Relaxed structures from a DFT study of these cases:
- an O vacancy near the interface of amorphous Al2O3 on bixbyite In2O3(001)
- an O vacancy with added 2 H near the interface of amorphous Al2O3 on bixbyite In2O3(001)

They can include metastable forms and reference structures, such as a clean host or a free molecule. Learned potentials proposed many of the starting structures, and made any amorphous part.

A periodic cell (Al44H2In48O137), relaxed in r2SCAN:
231
Lattice="10.1571 0 0 0 10.1571 0 0 0 26.5713" pbc="T T T"
O 6.502 4.067 0.07
O 1.943 4.506 0.248
O 3.875 9.466 0.32
In 2.669 7.764 0.942
In 0.204 9.822 1.05
In 7.867 2.703 1.095
In 0.077 4.964 1.068
In 7.598 7.752 1.138
In 5.282 0.566 1.231
In 2.7 2.787 1.224
In 5.34 5.438 1.246
O 9.309 1.242 2.053
O 1.204 6.437 2.112
O 6.305 9.095 2.113
O 4.208 4.022 2.199
O 4.006 6.789 2.317
O 9.078 8.656 2.446
O 1.723 9.166 2.382
O 3.666 1.335 2.519
O 8.741 4.129 2.453
O 6.795 6.328 2.502
O 6.509 1.741 2.591
O 1.371 3.637 2.661
In 7.83 0.12 3.299
In 2.667 5.239 3.295
In 0.492 7.758 3.629
In 4.93 2.672 3.74
In 9.988 2.659 3.654
In 5.53 7.747 3.654
In 2.682 0.142 3.965
In 7.805 5.213 4.037
O 4.02 8.719 4.729
O 8.763 1.251 4.838
O 1.37 1.69 4.796
O 6.465 3.662 4.8
O 9.126 6.792 4.763
O 6.811 9.179 4.826
O 3.676 4.131 4.88
O 1.749 6.348 4.851
O 4.128 1.322 5.248
O 9.23 4.013 5.225
O 6.34 6.425 5.212
O 1.275 9.094 5.181
In 0.185 0.481 6.191
In 2.713 2.687 6.191
In 7.806 2.676 6.197
In 5.248 4.88 6.214
In 0.19 5.561 6.18
In 2.704 7.763 6.183
In 7.786 7.763 6.173
In 5.26 9.955 6.178
O 9.22 9.101 7.143
O 6.371 1.34 7.17
O 1.296 4.027 7.178
O 4.132 6.421 7.169
O 6.83 4.099 7.528
O 8.776 6.34 7.509
O 3.688 9.185 7.518
O 1.758 1.258 7.55
O 9.147 1.712 7.614
O 1.387 6.792 7.612
O 6.457 8.734 7.596
O 4.056 3.634 7.652
In 7.797 0.145 8.367
In 2.717 5.218 8.39
In 0.542 2.677 8.723
In 5.611 2.668 8.74
In 4.916 7.77 8.701
In 10.009 7.767 8.694
In 7.835 5.204 9.031
In 2.746 0.153 9.065
O 6.47 6.783 9.789
O 1.389 8.739 9.849
O 4.081 1.707 9.943
O 9.171 3.639 9.853
O 3.682 6.346 9.94
O 8.783 9.198 9.905
O 6.852 1.23 9.961
O 1.768 4.111 9.97
O 1.321 1.348 10.325
O 6.429 4.005 10.274
O 9.268 6.409 10.279
O 4.16 9.116 10.308
In 7.85 2.685 11.249
In 5.285 5.537 11.163
In 7.819 7.742 11.178
In 2.721 7.783 11.237
In 0.19 9.972 11.227
In 5.266 0.486 11.301
In 2.724 2.673 11.303
In 0.197 4.86 11.264
O 4.191 4.024 12.167
O 1.273 6.406 12.339
O 6.373 9.075 12.268
O 9.323 1.369 12.368
O 6.903 6.249 12.508
O 8.831 4.072 12.647
O 9.149 8.734 12.611
O 1.725 9.146 12.642
O 6.508 1.767 12.685
O 4.059 6.876 12.683
O 1.437 3.625 12.767
O 3.692 1.287 12.903
In 7.843 0.131 13.303
In 2.767 5.268 13.371
In 5.718 7.547 13.695
In 4.97 2.789 13.794
In 0.434 7.706 13.793
In 10.081 2.735 13.923
In 7.933 5.24 14.132
In 2.487 0.112 14.178
O 3.841 4.291 14.835
O 8.853 7.027 14.818
O 6.931 8.952 14.931
O 6.644 3.497 15.119
O 8.705 1.07 15.199
O 1.199 1.455 15.218
O 6.188 6.136 15.202
O 5.813 1.06 15.306
O 2.17 6.389 15.256
H 6.412 9.741 15.257
O 9.293 4.098 15.383
O 1.074 8.948 15.434
H 3.738 9.591 15.47
Al 7.269 1.959 15.794
Al 8.023 8.012 16.02
Al 10.152 0.168 16.144
Al 5.986 4.749 16.243
Al 3.039 4.997 16.299
Al 4.597 0.529 16.434
O 1.55 3.967 16.425
Al 1.6 7.293 16.72
Al 10.133 4.781 16.768
O 3.547 1.797 16.874
Al 1.82 2.239 16.886
O 9.1 9.071 16.959
O 4.586 4.27 17.172
O 0.007 6.525 17.173
O 7.427 4.873 17.38
O 7.008 7.596 17.373
O 0.581 1.099 17.585
O 7.267 2.025 17.563
O 5.498 9.883 17.648
O 2.734 6.146 17.682
O 1.399 8.517 18.045
Al 4.025 3.123 18.448
Al 7.924 3.463 18.42
O 9.677 3.965 18.36
Al 7.542 6.303 18.423
Al 9.808 8.173 18.431
O 2.244 2.897 18.599
Al 5.79 8.263 18.629
Al 6.469 0.798 18.783
O 4.072 8 18.994
Al 0.702 0.754 19.337
O 4.953 1.811 19.393
Al 3.26 6.183 19.434
O 6.143 6.574 19.393
Al 2.538 8.724 19.394
Al 0.944 3.663 19.484
O 8.848 6.959 19.469
O 4.176 4.503 19.648
O 6.788 9.371 19.615
O 6.864 3.904 19.714
O 9.695 9.562 19.654
O 2.404 0.291 19.765
O 7.643 1.428 20.059
O 0.188 2.217 20.23
O 1.784 4.937 20.326
O 2.028 7.348 20.336
Al 5.862 5.292 20.582
Al 8.18 9.835 20.705
Al 3.891 1.022 20.788
Al 6.423 2.57 20.921
O 4.228 6.259 21.192
Al 8.507 6.778 21.285
Al 3.63 4.218 21.417
O 3.044 2.467 21.529
O 5.494 1.214 21.742
Al 9.213 2.269 21.65
O 7.24 5.669 21.714
Al 1.603 6.192 21.696
O 5.388 3.937 21.784
O 7.849 8.368 21.818
O 3.686 9.491 21.756
O 9.988 6.118 22.034
O 9.107 0.535 22.06
O 7.702 2.962 22.1
Al 3.952 7.716 22.191
O 0.114 3.391 22.555
O 2.474 4.67 22.726
Al 1.8 2.848 22.845
O 1.448 0.958 22.926
O 2.37 7.36 22.885
Al 6.88 4.246 23.083
Al 2.893 10.143 23.2
Al 10.135 0.06 23.418
Al 9.9 4.955 23.437
Al 6.902 8.289 23.368
Al 5.698 1.182 23.488
O 5.177 7.751 23.481
O 0.073 8.552 23.945
O 6.872 10.021 23.986
O 4.074 0.909 24.111
O 6.122 2.738 24.147
O 6.076 5.41 24.148
O 8.371 4.659 24.172
O 7.913 7.353 24.436
O 1.667 3.116 24.614
O 0.826 5.856 24.565
Al 1.722 7.711 24.567
O 2.447 9.364 24.662
O 9.48 1.05 24.789
Al 4.796 6.366 24.894
Al 2.312 4.854 25.134
O 4.094 4.592 25.315
Al 7.433 5.767 25.287
Al 7.908 0.352 25.377
O 3.108 6.817 25.444
Al 9.41 7.755 25.39
Al 0.463 2.242 25.587
Al 5.256 3.279 25.574
Al 3.214 0.477 25.747
O 5.99 6.745 26.277
O 0.85 8.058 26.31
O 8.585 9.142 26.293
O 4.216 2.01 26.415
O 1.587 1.163 26.531
O 6.923 1.198 26.492
O 9.577 3.239 26.529
O 8.767 6.33 26.535

A periodic cell (Al44H2In48O137), relaxed in r2SCAN:
231
Lattice="10.1571 0 0 0 10.1571 0 0 0 26.5713" pbc="T T T"
O 6.489 4.032 0.129
O 1.961 4.525 0.254
O 3.881 9.478 0.35
In 2.677 7.772 0.945
In 7.875 2.696 1.115
In 0.086 4.964 1.076
In 7.601 7.759 1.137
In 0.212 9.837 1.061
In 5.29 0.579 1.248
In 2.704 2.798 1.228
In 5.344 5.438 1.254
O 9.312 1.244 2.09
O 1.197 6.442 2.135
O 6.308 9.1 2.131
O 4.197 4.04 2.228
O 4.003 6.797 2.33
O 1.717 9.172 2.407
O 3.656 1.344 2.542
O 8.736 4.139 2.478
O 6.789 6.344 2.521
O 9.071 8.664 2.465
O 6.501 1.745 2.624
O 1.364 3.641 2.671
In 7.822 0.123 3.32
In 2.651 5.25 3.311
In 0.474 7.764 3.645
In 9.97 2.679 3.676
In 5.513 7.765 3.664
In 4.908 2.68 3.761
In 2.655 0.159 3.985
In 7.783 5.227 4.055
O 1.339 1.706 4.825
O 6.432 3.682 4.822
O 9.096 6.813 4.796
O 3.994 8.727 4.751
O 8.734 1.273 4.863
O 3.645 4.14 4.903
O 1.721 6.358 4.875
O 6.781 9.194 4.851
O 6.307 6.44 5.232
O 1.24 9.113 5.203
O 4.087 1.336 5.276
O 9.197 4.032 5.255
In 0.141 0.497 6.218
In 2.672 2.706 6.222
In 7.764 2.695 6.223
In 5.208 4.902 6.238
In 0.146 5.587 6.213
In 2.662 7.78 6.21
In 7.741 7.779 6.207
In 5.215 9.964 6.205
O 6.324 1.36 7.176
O 1.251 4.048 7.199
O 4.086 6.442 7.191
O 9.169 9.12 7.167
O 8.718 6.356 7.546
O 3.627 9.208 7.541
O 1.7 1.282 7.574
O 9.098 1.727 7.637
O 6.784 4.119 7.551
O 1.325 6.819 7.635
O 6.395 8.749 7.624
O 4.009 3.666 7.669
In 7.736 0.167 8.399
In 2.665 5.246 8.425
In 9.94 7.784 8.746
In 0.478 2.705 8.758
In 5.552 2.693 8.768
In 4.843 7.796 8.752
In 2.655 0.164 9.102
In 7.758 5.234 9.082
O 6.398 6.807 9.817
O 6.766 1.272 9.947
O 3.994 1.728 9.912
O 9.094 3.657 9.872
O 1.311 8.756 9.877
O 8.713 9.212 9.921
O 1.689 4.139 9.975
O 3.607 6.388 9.955
O 1.224 1.368 10.344
O 6.351 4.048 10.295
O 9.184 6.431 10.318
O 4.061 9.147 10.325
In 7.721 7.783 11.246
In 5.157 0.529 11.333
In 2.656 2.699 11.325
In 7.751 2.698 11.284
In 0.115 4.878 11.305
In 5.222 5.584 11.252
In 2.649 7.82 11.306
In 0.088 10.003 11.295
O 4.121 4.032 12.165
O 6.298 9.125 12.177
O 9.144 1.369 12.375
O 1.206 6.429 12.361
O 8.712 4.114 12.636
O 6.789 6.358 12.579
O 9.059 8.764 12.643
O 1.619 9.201 12.638
O 6.391 1.787 12.665
O 1.319 3.652 12.743
O 4.004 6.831 12.659
O 3.574 1.359 12.802
In 7.646 0.106 13.426
In 2.71 5.247 13.386
In 5.517 7.712 13.828
In 0.371 7.756 13.807
In 4.894 2.705 13.882
In 9.945 2.736 13.913
H 4.12 9.191 13.963
In 7.857 5.314 14.148
In 2.564 0.082 14.237
O 3.796 4.216 14.817
O 8.87 7.018 14.871
O 6.858 8.939 14.889
O 1.019 1.42 15.055
O 6.695 3.502 15.111
O 8.62 1.082 15.206
O 6.086 6.115 15.218
O 2.206 6.314 15.25
O 5.691 1.148 15.275
O 9.349 4.215 15.318
O 1.144 8.92 15.43
Al 7.169 1.914 15.821
Al 7.942 8.092 15.952
Al 10.128 0.176 16.081
O 3.268 1.102 16.209
Al 6.033 4.718 16.249
H 4.053 8.71 16.173
Al 4.696 0.059 16.275
Al 3.073 4.941 16.291
O 1.603 3.888 16.408
Al 1.888 2.102 16.701
Al 0.069 4.81 16.712
Al 1.757 7.348 16.668
O 9.132 9.054 16.901
O 4.638 4.084 17.122
O 0.171 6.539 17.179
O 7.462 4.896 17.384
O 7.03 7.623 17.373
O 0.615 1.089 17.518
O 7.325 2.064 17.581
O 2.894 6.134 17.652
O 5.627 9.969 17.707
O 1.486 8.534 18.027
O 9.781 3.964 18.307
Al 9.891 8.121 18.338
O 2.467 2.776 18.448
Al 8.017 3.499 18.403
Al 7.573 6.335 18.406
Al 4.184 3.217 18.577
Al 5.867 8.332 18.63
Al 6.577 0.844 18.794
O 4.162 8.024 19.047
Al 0.77 0.707 19.257
Al 1.11 3.592 19.349
O 5.046 1.857 19.422
Al 3.404 6.251 19.405
O 6.215 6.61 19.43
O 8.91 6.945 19.433
Al 2.603 8.729 19.375
O 9.764 9.528 19.603
O 6.96 3.924 19.728
O 4.306 4.584 19.662
O 6.864 9.412 19.661
O 2.474 0.287 19.765
O 7.767 1.467 20.084
O 0.315 2.194 20.152
O 1.902 4.854 20.284
O 2.103 7.316 20.292
Al 5.957 5.32 20.613
Al 8.287 9.816 20.69
Al 3.95 1.028 20.787
Al 6.492 2.585 20.932
O 4.294 6.269 21.231
Al 8.585 6.773 21.248
Al 3.689 4.257 21.425
Al 9.256 2.266 21.537
O 3.112 2.488 21.519
Al 1.673 6.168 21.641
O 5.553 1.228 21.748
O 5.455 3.953 21.795
O 7.322 5.681 21.75
O 7.945 8.358 21.819
O 3.748 9.506 21.778
O 9.203 0.539 22.026
O 10.065 6.111 21.998
O 7.766 2.954 22.123
Al 4.003 7.732 22.203
O 0.154 3.387 22.489
O 2.509 4.686 22.722
Al 1.831 2.862 22.814
O 2.408 7.364 22.859
O 1.512 0.982 22.954
Al 6.951 4.239 23.099
Al 2.952 0.005 23.21
Al 6.968 8.289 23.347
Al 0.027 0.086 23.413
Al 9.965 4.949 23.4
Al 5.753 1.188 23.49
O 5.239 7.746 23.492
O 0.121 8.578 23.959
O 6.924 10.02 23.981
O 4.131 0.92 24.134
O 6.177 2.735 24.174
O 8.445 4.67 24.18
O 6.135 5.395 24.177
O 7.963 7.371 24.449
Al 1.764 7.713 24.537
O 1.658 3.159 24.597
O 0.856 5.887 24.561
O 2.504 9.36 24.662
O 9.506 1.06 24.791
Al 4.843 6.368 24.892
Al 2.336 4.877 25.134
O 4.12 4.594 25.314
Al 7.502 5.793 25.272
Al 7.941 0.353 25.38
O 3.146 6.82 25.44
Al 9.464 7.768 25.397
Al 0.477 2.261 25.577
Al 5.278 3.279 25.58
Al 3.24 0.48 25.754
O 6.029 6.743 26.293
O 0.889 8.078 26.327
O 8.624 9.148 26.31
O 4.231 2.017 26.437
O 1.604 1.18 26.529
O 6.953 1.172 26.52
O 9.595 3.229 26.562
O 8.801 6.34 26.553

A periodic cell (Al44H2In48O137, charge +1, net moment 1 μB), relaxed in r2SCAN:
231
Lattice="10.1571 0 0 0 10.1571 0 0 0 26.5713" pbc="T T T"
O 6.688 4.126 0.062
O 2.111 4.542 0.163
O 3.897 9.351 0.315
In 0.175 4.949 1
In 2.634 7.715 0.961
In 0.214 9.788 1.066
In 7.947 2.711 1.165
In 2.749 2.765 1.181
In 5.294 5.404 1.165
In 7.62 7.711 1.178
In 5.265 0.496 1.287
O 9.323 1.22 2.068
O 1.216 6.402 2.111
O 6.328 9.069 2.136
O 4.26 3.968 2.195
O 3.999 6.743 2.305
O 1.727 9.126 2.404
O 3.671 1.295 2.541
O 8.821 4.144 2.473
O 6.765 6.275 2.49
O 9.094 8.631 2.468
O 6.531 1.709 2.588
O 1.408 3.612 2.595
In 7.849 0.098 3.333
In 2.694 5.198 3.302
In 10.031 2.662 3.67
In 0.504 7.724 3.653
In 5.535 7.701 3.662
In 4.949 2.638 3.756
In 2.688 0.115 3.989
In 7.816 5.194 4.036
O 4.031 8.683 4.731
O 8.789 1.246 4.846
O 1.388 1.683 4.809
O 6.482 3.636 4.808
O 1.759 6.318 4.848
O 9.131 6.773 4.778
O 6.817 9.148 4.838
O 3.69 4.097 4.882
O 9.245 3.998 5.238
O 6.356 6.397 5.219
O 1.286 9.077 5.197
O 4.137 1.292 5.264
In 0.194 0.467 6.213
In 2.73 2.663 6.222
In 7.82 2.661 6.219
In 5.264 4.856 6.23
In 0.193 5.544 6.205
In 2.714 7.736 6.199
In 7.791 7.741 6.2
In 5.269 9.928 6.2
O 9.223 9.084 7.147
O 6.382 1.324 7.17
O 1.308 4.006 7.191
O 4.14 6.399 7.161
O 6.845 4.084 7.544
O 8.776 6.32 7.527
O 3.687 9.165 7.524
O 1.765 1.238 7.567
O 9.162 1.696 7.626
O 1.382 6.774 7.614
O 6.456 8.716 7.611
O 4.074 3.618 7.658
In 7.8 0.133 8.392
In 2.723 5.199 8.411
In 4.912 7.751 8.73
In 10.008 7.75 8.727
In 0.548 2.661 8.758
In 5.625 2.661 8.772
In 2.737 0.126 9.093
In 7.83 5.196 9.072
O 6.473 6.77 9.792
O 6.855 1.252 9.944
O 4.07 1.694 9.929
O 9.168 3.617 9.873
O 3.682 6.34 9.911
O 1.389 8.714 9.858
O 8.796 9.181 9.9
O 1.762 4.087 9.979
O 1.308 1.322 10.338
O 6.431 4.012 10.298
O 9.263 6.387 10.291
O 4.143 9.112 10.309
In 5.3 5.55 11.228
In 7.81 7.743 11.217
In 5.253 0.498 11.32
In 2.717 2.642 11.339
In 7.849 2.675 11.299
In 0.185 4.835 11.303
In 2.729 7.765 11.268
In 0.178 9.955 11.28
O 6.412 9.111 12.132
O 4.187 3.984 12.156
O 1.268 6.391 12.328
O 9.279 1.345 12.39
O 6.879 6.328 12.555
O 4.086 6.761 12.587
O 9.161 8.714 12.611
O 1.717 9.138 12.627
O 6.485 1.772 12.665
O 8.816 4.083 12.67
O 1.41 3.612 12.768
O 3.668 1.3 12.857
In 7.781 0.098 13.379
In 2.768 5.25 13.37
In 4.972 2.79 13.814
In 0.442 7.697 13.806
In 5.618 7.725 13.764
In 10.071 2.723 13.988
H 4.189 8.898 14.005
In 7.933 5.312 14.157
In 2.662 10.125 14.203
O 3.866 4.314 14.838
O 6.972 9.012 14.829
O 8.93 7.016 14.896
O 6.723 3.599 15.075
O 8.745 1.192 15.195
O 1.288 1.457 15.219
O 6.159 6.209 15.194
O 2.149 6.409 15.211
O 5.695 1.317 15.269
O 9.382 4.186 15.389
O 1.117 8.947 15.411
Al 7.252 2.016 15.775
Al 7.979 8.135 15.924
H 3.453 9.83 15.933
Al 0.061 0.221 16.133
Al 6.001 4.809 16.207
Al 3.099 5.08 16.291
Al 4.611 0.677 16.451
O 1.618 4.052 16.486
Al 1.665 7.404 16.667
Al 0.036 4.864 16.798
Al 1.856 2.313 16.922
O 9.123 9.129 16.904
O 3.602 1.956 17.018
O 4.629 4.369 17.195
O 7.455 4.947 17.346
O 0.128 6.595 17.254
O 7.01 7.701 17.337
O 0.592 1.183 17.59
O 7.302 2.126 17.553
O 2.943 6.351 17.594
O 5.59 10.047 17.614
O 1.403 8.649 17.978
Al 7.957 3.566 18.409
O 9.714 4.064 18.419
Al 7.445 6.373 18.369
Al 9.812 8.198 18.352
Al 4.019 3.201 18.45
Al 5.834 8.45 18.52
O 2.231 2.992 18.68
Al 6.524 0.91 18.768
O 4.138 8.242 18.983
Al 0.697 0.814 19.334
Al 3.687 6.426 19.29
O 5.955 6.575 19.255
Al 2.53 8.815 19.305
O 4.998 1.919 19.439
O 8.742 7.013 19.437
Al 0.946 3.708 19.595
O 6.826 9.448 19.593
O 9.715 9.585 19.645
O 6.878 3.995 19.708
O 4.124 4.598 19.673
O 2.399 0.35 19.775
O 7.668 1.499 20.065
O 2.088 7.32 20.124
O 0.173 2.247 20.279
Al 5.822 5.317 20.567
O 1.738 4.799 20.74
Al 8.201 9.907 20.678
Al 3.892 1.072 20.774
Al 6.41 2.618 20.89
O 4.3 6.377 21.173
Al 8.411 6.84 21.235
Al 3.544 4.258 21.467
Al 1.449 6.401 21.473
O 3.027 2.457 21.554
O 5.506 1.23 21.738
Al 9.219 2.326 21.697
O 7.127 5.785 21.746
O 5.363 3.969 21.77
O 7.846 8.441 21.808
O 3.675 9.513 21.76
O 9.897 6.196 21.981
O 9.085 0.584 22.086
O 7.7 3.056 22.077
Al 3.937 7.763 22.172
O 0.149 3.406 22.663
O 2.303 7.337 22.759
Al 1.861 2.82 22.941
O 1.434 0.936 22.981
Al 6.78 4.266 23.068
O 2.81 4.465 23.111
Al 2.888 10.147 23.199
Al 6.943 8.353 23.349
Al 10.104 0.061 23.423
Al 9.843 5.001 23.398
Al 5.683 1.186 23.466
O 5.195 7.846 23.476
O 0.04 8.546 23.954
O 6.871 10.05 24.015
O 4.079 0.877 24.14
O 6.138 2.732 24.133
O 8.278 4.729 24.126
O 5.879 5.363 24.26
O 0.833 5.824 24.505
O 7.84 7.347 24.461
Al 1.694 7.618 24.497
O 2.5 9.25 24.622
O 1.728 2.989 24.716
O 9.468 1.034 24.825
Al 2.454 4.776 24.947
Al 4.887 6.697 24.872
O 3.161 6.686 25.278
Al 7.883 0.394 25.403
Al 7.398 5.708 25.367
Al 9.369 7.764 25.393
Al 0.489 2.166 25.613
O 4.274 4.403 25.629
Al 3.225 0.373 25.748
Al 5.51 3.028 25.735
O 6.005 6.818 26.309
O 0.859 8.006 26.293
O 8.554 9.167 26.327
O 6.862 1.362 26.429
O 4.263 1.882 26.476
O 8.779 6.325 26.535
O 1.604 1.062 26.56
O 9.653 3.22 26.555

A periodic cell (Al44H2In48O137, charge +2), relaxed in r2SCAN:
231
Lattice="10.1571 0 0 0 10.1571 0 0 0 26.5713" pbc="T T T"
O 6.498 4.058 0.103
O 1.964 4.529 0.285
O 3.879 9.486 0.335
In 2.681 7.784 0.951
In 7.876 2.712 1.107
In 0.082 4.98 1.075
In 7.601 7.77 1.141
In 0.213 9.843 1.06
In 5.292 0.581 1.239
In 2.707 2.793 1.236
In 5.349 5.444 1.255
O 9.316 1.255 2.084
O 1.204 6.449 2.135
O 6.309 9.109 2.135
O 4.21 4.039 2.225
O 4.01 6.803 2.336
O 1.724 9.18 2.409
O 3.671 1.344 2.543
O 8.748 4.143 2.475
O 6.798 6.347 2.522
O 9.079 8.67 2.463
O 6.512 1.751 2.615
O 1.382 3.639 2.688
In 7.831 0.132 3.31
In 2.664 5.252 3.302
In 0.489 7.772 3.639
In 9.986 2.674 3.667
In 5.528 7.763 3.66
In 4.929 2.683 3.751
In 2.677 0.157 3.98
In 7.802 5.228 4.048
O 1.361 1.703 4.831
O 6.457 3.678 4.824
O 9.123 6.81 4.796
O 4.021 8.728 4.763
O 8.757 1.265 4.865
O 3.67 4.145 4.907
O 1.747 6.358 4.878
O 6.809 9.194 4.853
O 6.333 6.441 5.237
O 1.269 9.108 5.211
O 4.117 1.336 5.277
O 9.221 4.03 5.254
In 0.172 0.494 6.205
In 2.702 2.705 6.205
In 7.796 2.69 6.207
In 5.237 4.895 6.222
In 0.18 5.581 6.195
In 2.693 7.775 6.199
In 7.775 7.778 6.188
In 5.25 9.964 6.189
O 6.36 1.351 7.184
O 1.284 4.047 7.203
O 4.121 6.432 7.202
O 9.21 9.116 7.178
O 6.815 4.112 7.55
O 8.762 6.362 7.546
O 1.743 1.277 7.587
O 9.133 1.723 7.642
O 1.37 6.815 7.647
O 6.441 8.745 7.625
O 3.67 9.198 7.556
O 4.039 3.651 7.68
In 7.785 0.154 8.379
In 2.701 5.236 8.406
In 0.527 2.693 8.736
In 5.592 2.677 8.741
In 4.893 7.787 8.724
In 9.988 7.785 8.726
In 7.806 5.228 9.049
In 2.713 0.162 9.092
O 6.443 6.81 9.83
O 9.15 3.659 9.86
O 1.359 8.755 9.904
O 8.76 9.212 9.946
O 6.82 1.239 9.95
O 4.053 1.718 9.961
O 1.75 4.122 9.983
O 3.649 6.375 9.968
O 6.401 4.026 10.279
O 9.237 6.428 10.314
O 4.135 9.135 10.342
O 1.287 1.357 10.365
In 7.818 2.691 11.236
In 5.251 5.547 11.18
In 7.797 7.765 11.223
In 5.24 0.507 11.309
In 2.7 2.676 11.324
In 0.178 4.878 11.267
In 2.703 7.818 11.287
In 0.167 9.984 11.294
O 4.161 4.026 12.174
O 6.33 9.086 12.306
O 9.228 1.367 12.363
O 1.255 6.431 12.35
O 6.867 6.262 12.528
O 6.453 1.79 12.627
O 8.798 4.091 12.623
O 1.396 3.647 12.748
O 4.044 6.863 12.691
O 9.114 8.769 12.668
O 1.74 9.186 12.712
O 3.643 1.282 12.93
In 7.742 0.142 13.383
In 2.736 5.266 13.381
In 5.677 7.535 13.732
In 4.934 2.763 13.825
In 0.448 7.744 13.824
In 10.026 2.736 13.875
In 7.903 5.238 14.13
In 2.545 0.131 14.339
O 3.799 4.255 14.826
O 8.859 7.004 14.789
O 6.804 8.906 15.014
H 4.18 9.102 14.97
O 1.037 1.461 15.122
O 6.651 3.575 15.056
O 8.633 1.048 15.179
O 5.813 1.218 15.168
O 6.15 6.147 15.248
O 2.155 6.362 15.253
O 9.253 4.063 15.362
O 1.125 8.975 15.45
Al 7.263 2.041 15.751
Al 5.49 9.824 15.796
Al 7.99 7.967 15.988
Al 10.099 0.166 16.108
Al 6.005 4.737 16.273
Al 3.019 4.933 16.294
O 3.219 1.191 16.351
O 1.523 3.918 16.377
Al 10.102 4.736 16.747
Al 1.615 7.231 16.748
Al 1.757 2.172 16.782
O 9.097 9.029 16.897
H 3.683 0.77 17.091
O 4.591 4.116 17.133
O 0.013 6.476 17.149
O 7.445 4.835 17.396
O 7.04 7.556 17.392
O 7.238 2.04 17.509
O 5.527 9.82 17.51
O 0.529 1.091 17.556
O 2.774 6.085 17.674
O 1.39 8.466 18.049
O 9.708 3.901 18.334
Al 7.566 6.261 18.449
Al 9.79 8.155 18.402
O 2.37 2.826 18.454
Al 7.945 3.395 18.459
Al 4.11 3.221 18.577
Al 5.808 8.234 18.635
Al 6.424 0.809 18.69
O 4.079 7.986 18.962
Al 0.687 0.719 19.308
O 4.896 1.752 19.287
Al 1.036 3.616 19.404
Al 3.267 6.19 19.449
O 6.169 6.579 19.414
Al 2.545 8.711 19.38
O 8.874 6.942 19.467
O 6.735 9.419 19.592
O 9.659 9.555 19.606
O 2.396 0.275 19.735
O 6.856 3.919 19.712
O 4.227 4.555 19.691
O 7.644 1.476 19.961
O 0.263 2.208 20.205
O 1.816 4.925 20.253
O 2.06 7.34 20.339
Al 5.905 5.333 20.637
Al 8.162 9.862 20.669
Al 3.903 1.012 20.77
Al 6.499 2.59 20.937
O 4.267 6.279 21.222
Al 8.551 6.799 21.293
O 3.083 2.483 21.505
Al 3.696 4.231 21.465
Al 9.298 2.293 21.648
O 5.528 1.244 21.702
O 7.294 5.682 21.735
Al 1.635 6.179 21.689
O 5.444 3.95 21.808
O 7.854 8.39 21.79
O 3.706 9.513 21.751
O 9.13 0.554 22.012
O 10.027 6.13 22.038
O 7.772 2.973 22.096
Al 3.973 7.735 22.213
O 0.162 3.419 22.55
O 2.493 4.685 22.695
Al 1.837 2.867 22.849
O 1.462 0.983 22.92
O 2.389 7.367 22.885
Al 6.933 4.247 23.11
Al 2.906 0.009 23.197
Al 10.139 0.08 23.4
Al 9.94 4.976 23.447
Al 6.925 8.311 23.36
Al 5.715 1.201 23.467
O 5.203 7.767 23.495
O 0.096 8.579 23.948
O 6.891 10.045 23.972
O 4.088 0.947 24.094
O 6.158 2.746 24.149
O 8.413 4.675 24.189
O 6.111 5.419 24.161
O 7.941 7.382 24.433
O 1.686 3.148 24.621
O 0.861 5.876 24.578
Al 1.748 7.725 24.566
O 2.481 9.376 24.657
O 9.486 1.077 24.77
Al 4.824 6.378 24.902
Al 2.334 4.883 25.178
O 4.114 4.603 25.313
Al 7.469 5.803 25.284
Al 7.918 0.377 25.373
Al 9.434 7.791 25.398
O 3.131 6.829 25.462
Al 0.474 2.26 25.582
Al 5.275 3.284 25.577
Al 3.229 0.492 25.748
O 6.018 6.754 26.292
O 0.872 8.088 26.321
O 8.602 9.171 26.303
O 4.224 2.02 26.423
O 1.593 1.178 26.534
O 6.935 1.206 26.506
O 8.788 6.358 26.544
O 9.595 3.246 26.551
